Relaxed crystal structures

Rb2AgVTe4 (Fddd), relaxed in r2SCAN:
{"group": "Fddd", "origin": 2, "cell": {"a": 6.338, "b": 14.676, "c": 25.731}, "sites": [["Rb", "16g", 0.125, 0.125, 0.4419], ["Ag", "8a", 0.125, 0.125, 0.125], ["V", "8b", 0.125, 0.125, 0.625], ["Te", "32h", 0.093, 0.2735, 0.9334]]}

VRhAs (Pnma), relaxed in r2SCAN:
{"group": "Pnma", "cell": {"a": 6.254, "b": 3.879, "c": 7.267}, "sites": [["V", "4c", 0.0299, 0.25, 0.1787], ["Rh", "4c", 0.1461, 0.25, 0.5633], ["As", "4c", 0.2538, 0.25, 0.8781]]}
